Relaxed point defects in Zr4Fe2Mn3RuNi2 (Amm2)

Each is one defect in a periodic cell, named by the atoms that it adds and removes. Nearby atoms may have rearranged, and its site needn't be the most stable one. Unless it was free, the lattice is the bulk crystal's, which may come from another functional.

One Zr vacancy (Fe8Mn12Ni8Ru4Zr15, net moment 0.6 μB), relaxed in r2SCAN:
47
Lattice="8.1249 5.0548 0 -8.1249 5.0548 0 0 -5.0548 8.8238" pbc="T T T"
Fe -2.089 5.055 0.002
Fe 2.044 5.055 0.031
Mn 0.005 1.252 0.768
Mn -0.024 3.803 0.758
Mn -0.024 6.306 0.758
Mn 0.005 8.857 0.768
Zr -2.614 2.533 1.474
Zr 2.534 2.497 1.46
Ru -4.12 5.055 1.49
Ru 4.065 5.055 1.489
Zr -2.614 7.577 1.474
Zr 2.534 7.613 1.46
Mn -0.015 2.513 2.935
Mn -0.015 7.596 2.935
Zr -1.566 0 2.973
Zr -1.624 5.055 3.01
Zr 1.563 5.055 2.964
Zr 1.688 0 3.212
Ni 4.05 1.311 3.636
Ni -4.075 3.744 3.636
Ni -4.067 1.238 3.665
Ni 4.058 3.817 3.665
Fe -6.089 2.478 4.378
Fe -2.086 2.547 4.394
Fe 6.039 2.508 4.394
Fe 2.036 2.576 4.378
Mn -0.086 -1.291 5.196
Mn -0.086 1.291 5.196
Mn -0.029 3.782 5.193
Mn -0.029 6.327 5.193
Zr -2.611 0 5.902
Zr 4.985 0 5.891
Ru -4.093 2.467 5.891
Ru 4.032 2.588 5.891
Zr 2.554 5.055 5.935
Zr 1.633 -2.357 7.291
Mn -0.075 0 7.348
Zr 1.633 2.357 7.291
Mn -0.024 5.055 7.32
Zr -1.601 -2.591 7.37
Zr -1.601 2.591 7.37
Ni -4.085 -1.272 8.107
Ni 4.049 -1.3 8.143
Ni -4.085 1.272 8.107
Ni 4.049 1.3 8.143
Fe -6.088 0 8.779
Fe 6.059 0 8.809

One Mn vacancy (Fe8Mn11Ni8Ru4Zr16, net moment 1 μB), relaxed in r2SCAN:
47
Lattice="8.1249 5.0548 0 -8.1249 5.0548 0 0 -5.0548 8.8238" pbc="T T T"
Mn 0 1.407 0.711
Mn 0 6.28 0.734
Mn 0 8.897 0.749
Zr -2.642 2.508 1.47
Zr 2.642 2.508 1.47
Ru -4.027 5.056 1.472
Ru 4.027 5.056 1.472
Zr -2.546 7.583 1.466
Zr 2.546 7.583 1.466
Mn 0 2.548 2.915
Mn 0 7.567 2.915
Zr -1.573 0.01 2.958
Zr 1.573 0.01 2.958
Zr -1.619 5.064 3.025
Zr 1.619 5.064 3.025
Ni -4.059 1.25 3.674
Ni 4.059 1.25 3.674
Ni -4.077 3.796 3.67
Ni 4.077 3.796 3.67
Fe -6.073 2.516 4.382
Fe -2.056 2.532 4.38
Fe 2.056 2.532 4.38
Fe 6.073 2.516 4.382
Mn 0 -1.289 5.148
Mn 0 1.281 5.161
Mn 0 3.77 5.185
Mn 0 6.336 5.163
Zr -2.595 -0.006 5.867
Zr 2.595 -0.006 5.867
Ru -4.052 2.517 5.89
Ru 4.052 2.517 5.89
Zr -2.586 5.036 5.901
Zr 2.586 5.036 5.901
Zr -1.623 -2.55 7.31
Zr 1.623 -2.55 7.31
Mn 0 -0.016 7.267
Mn 0 5.086 7.333
Zr -1.567 2.521 7.386
Zr 1.567 2.521 7.386
Ni -4.077 -1.28 8.091
Ni 4.077 -1.28 8.091
Ni -4.043 1.268 8.084
Ni 4.043 1.268 8.084
Fe -2.031 -0.083 8.788
Fe 2.031 -0.083 8.788
Fe -6.073 0.039 8.811
Fe 6.073 0.039 8.811

One Fe vacancy (Fe7Mn12Ni8Ru4Zr16, net moment 0.8 μB), relaxed in r2SCAN:
47
Lattice="8.1249 5.0548 0 -8.1249 5.0548 0 0 -5.0548 8.8238" pbc="T T T"
Fe 6.011 5.055 0.001
Mn -0.025 1.249 0.765
Mn -0.055 3.781 0.79
Mn -0.055 6.328 0.79
Mn -0.025 8.861 0.765
Ru 3.897 5.055 1.446
Zr -2.616 2.521 1.484
Zr 2.563 2.528 1.456
Ru -4.074 5.055 1.482
Zr -2.616 7.588 1.484
Zr 2.563 7.581 1.456
Mn -0.013 2.523 2.936
Mn -0.013 7.586 2.936
Zr -1.608 0 2.955
Zr 1.558 0 2.966
Zr -1.589 5.055 2.972
Zr 1.56 5.055 3.033
Ni -4.077 1.254 3.672
Ni 4.041 1.253 3.679
Ni -4.084 3.802 3.679
Ni 4.048 3.801 3.672
Fe -6.09 2.528 4.392
Fe -2.072 2.527 4.39
Fe 2.035 2.527 4.392
Fe 6.053 2.528 4.39
Mn -0.012 -1.281 5.176
Mn -0.012 1.281 5.176
Mn -0.021 3.775 5.176
Mn -0.021 6.334 5.176
Zr -2.617 0 5.871
Zr 2.601 0 5.873
Ru -4.08 2.537 5.898
Ru 4.045 2.518 5.898
Zr -2.586 5.055 5.872
Zr 2.573 5.055 5.89
Zr 1.537 -2.591 7.344
Mn -0.071 0 7.287
Zr 1.537 2.591 7.344
Mn -0.034 5.055 7.35
Zr -1.613 -2.534 7.389
Zr -1.613 2.534 7.389
Ni -4.089 -1.279 8.095
Ni 4.02 -1.267 8.09
Ni -4.089 1.279 8.095
Ni 4.02 1.267 8.09
Fe -6.096 0 8.809
Fe -2.073 0 8.806

One Ni vacancy (Fe8Mn12Ni7Ru4Zr16, net moment 0.3 μB), relaxed in r2SCAN:
47
Lattice="8.1249 5.0548 0 -8.1249 5.0548 0 0 -5.0548 8.8238" pbc="T T T"
Mn -0.022 1.239 0.759
Mn 0.002 3.799 0.763
Mn 0.022 6.294 0.759
Mn -0.002 8.853 0.763
Zr -2.576 2.54 1.497
Zr 2.576 2.52 1.458
Ru -4.062 5.039 1.469
Ru 4.062 5.096 1.455
Zr -2.576 7.575 1.458
Zr 2.576 7.595 1.497
Mn 0.004 2.527 2.928
Mn -0.004 7.582 2.928
Zr -1.572 -0.003 2.961
Zr 1.551 0.003 2.958
Zr -1.551 5.058 2.958
Zr 1.572 5.051 2.961
Ni -4.062 1.255 3.684
Ni 4.062 1.256 3.656
Ni -4.062 3.804 3.675
Ni 4.062 3.804 3.686
Fe -6.074 2.531 4.391
Fe -2.051 2.531 4.391
Fe 2.064 2.521 4.393
Fe 6.061 2.521 4.393
Mn -0.008 -1.277 5.167
Mn 0.001 1.279 5.17
Mn 0.008 3.778 5.167
Mn -0.001 6.333 5.17
Zr -2.575 0.008 5.871
Zr 2.574 -0.019 5.851
Ru -4.062 2.529 5.901
Ru 4.062 2.464 5.946
Zr -2.574 5.036 5.851
Zr 2.575 5.063 5.871
Mn 0.013 -0.001 7.333
Mn -0.013 5.054 7.333
Zr -1.587 -2.52 7.374
Zr 1.551 -2.532 7.372
Zr -1.551 2.523 7.372
Zr 1.587 2.535 7.374
Ni -4.062 -1.229 8.047
Ni 4.062 -1.302 8.104
Ni -4.062 1.271 8.084
Fe -6.076 -0.001 8.797
Fe -2.049 -0.001 8.797
Fe 2.091 -0.019 8.792
Fe 6.034 -0.019 8.792

One Ru vacancy (Fe8Mn12Ni8Ru3Zr16, net moment 0.1 μB), relaxed in r2SCAN:
47
Lattice="8.1249 5.0548 0 -8.1249 5.0548 0 0 -5.0548 8.8238" pbc="T T T"
Mn 0.026 1.248 0.766
Mn -0.026 3.807 0.766
Mn -0.026 6.302 0.766
Mn 0.026 8.862 0.766
Zr -2.58 2.5 1.457
Zr 2.58 2.555 1.457
Ru 4.062 5.055 1.479
Zr -2.58 7.61 1.457
Zr 2.58 7.555 1.457
Mn 0 2.527 2.923
Mn 0 7.582 2.923
Zr -1.538 0 2.963
Zr 1.592 0 2.966
Zr -1.592 5.055 2.966
Zr 1.538 5.055 2.963
Ni 4.062 1.243 3.641
Ni -4.062 3.811 3.641
Ni -4.062 1.259 3.669
Ni 4.062 3.796 3.669
Fe -6.067 2.532 4.381
Fe -2.058 2.532 4.381
Fe 2.058 2.523 4.381
Fe 6.067 2.523 4.381
Mn 0 -1.277 5.165
Mn 0 1.277 5.165
Mn 0 3.778 5.165
Mn 0 6.332 5.165
Zr -2.576 0 5.86
Zr 2.563 0 5.889
Ru -4.062 2.537 5.888
Ru 4.062 2.518 5.888
Zr -2.563 5.055 5.889
Zr 2.576 5.055 5.86
Mn -0.016 0 7.34
Mn 0.016 5.055 7.34
Zr -1.562 -2.529 7.371
Zr 1.562 -2.526 7.371
Zr -1.562 2.529 7.371
Zr 1.562 2.526 7.371
Ni -4.062 -1.28 8.111
Ni 4.062 -1.27 8.083
Ni -4.062 1.28 8.111
Ni 4.062 1.27 8.083
Fe -6.003 0 8.817
Fe -2.122 0 8.817
Fe 2.045 0 8.804
Fe 6.08 0 8.804
